Relaxed crystal structures

BaSc2F8 (Amm2), relaxed in r2SCAN:
{"group": "Amm2", "cell": {"a": 8.026, "b": 4.102, "c": 12.39}, "sites": [["Ba", "2a", 0, 0, 0.26], ["Sc", "4c", 0.2532, 0, -0.0137], ["F", "4c", 0.2354, 0, 0.4728], ["F", "2a", 0, 0, 0.0221], ["F", "2b", 0.5, 0, 0.9582], ["F", "4c", 0.2667, 0, 0.1416], ["F", "4c", 0.1736, 0, 0.8316]]}

BaAl2F8 (I4/mmm), relaxed in r2SCAN:
{"group": "I4/mmm", "cell": {"a": 5.067, "c": 12.43}, "sites": [["Ba", "2a", 0, 0, 0], ["Al", "4d", 0, 0.5, 0.25], ["F", "8f", 0.25, 0.25, 0.25], ["F", "8g", 0, 0.5, 0.1071]]}

BaAl2F8 (I-42m), relaxed in r2SCAN:
{"group": "I-42m", "cell": {"a": 4.958, "c": 12.468}, "sites": [["Ba", "2a", 0, 0, 0], ["Al", "4d", 0, 0.5, 0.25], ["F", "8h", 0, 0.5, 0.1076], ["F", "8i", 0.1886, 0.1886, 0.2473]]}

RaAl2F8 (I-42m), relaxed in r2SCAN:
{"group": "I-42m", "cell": {"a": 4.997, "c": 12.655}, "sites": [["Ra", "2a", 0, 0, 0], ["Al", "4d", 0, 0.5, 0.25], ["F", "8h", 0, 0.5, 0.1099], ["F", "8i", 0.1925, 0.1925, 0.2476]]}

MgSc2F8 (Amm2), relaxed in r2SCAN:
{"group": "Amm2", "cell": {"a": 3.959, "b": 4.023, "c": 21.076}, "sites": [["Sc", "2a", 0, 0, 0], ["Sc", "2a", 0, 0, 0.1925], ["Mg", "2a", 0, 0, 0.8164], ["F", "2a", 0, 0, 0.099], ["F", "2a", 0, 0, 0.9071], ["F", "2a", 0, 0, 0.2894], ["F", "2a", 0, 0, 0.7083], ["F", "2a", 0, 0, 0.5046], ["F", "2b", 0.5, 0, 0.0063], ["F", "2b", 0.5, 0, 0.1882], ["F", "2b", 0.5, 0, 0.8073]]}

BaAl2F8 (C2/m), relaxed in r2SCAN:
{"group": "C2/m", "cell": {"a": 6.988, "b": 7, "c": 6.195, "beta": 94.39}, "sites": [["Ba", "2c", 0, 0, 0.5], ["Al", "4e", 0.25, 0.25, 0], ["F", "4i", 0.1841, 0, 0.9468], ["F", "4g", 0, 0.3078, 0], ["F", "8j", 0.2593, 0.215, 0.2835]]}

Be2ZrF8 (I-4m2), relaxed in r2SCAN:
{"group": "I-4m2", "cell": {"a": 6.584, "c": 5.689}, "sites": [["Zr", "2a", 0, 0, 0], ["Be", "2b", 0, 0, 0.5], ["Be", "2c", 0, 0.5, 0.25], ["F", "8i", 0.1757, 0, 0.3193], ["F", "8i", 0.3044, 0, 0.9027]]}

Be2ZrF8 (P-42m), relaxed in r2SCAN:
{"group": "P-42m", "cell": {"a": 4.834, "c": 5.644}, "sites": [["Zr", "1a", 0, 0, 0], ["Be", "1c", 0, 0, 0.5], ["Be", "1d", 0.5, 0.5, 0], ["F", "4n", 0.1707, 0.1707, 0.3174], ["F", "4n", 0.2914, 0.2914, 0.8831]]}

Be2ThF8 (I-4m2), relaxed in r2SCAN:
{"group": "I-4m2", "cell": {"a": 6.965, "c": 6.11}, "sites": [["Be", "2a", 0, 0, 0], ["Be", "2c", 0, 0.5, 0.25], ["Th", "2b", 0, 0, 0.5], ["F", "8i", 0.171, 0, 0.1631], ["F", "8i", 0.317, 0, 0.6053]]}
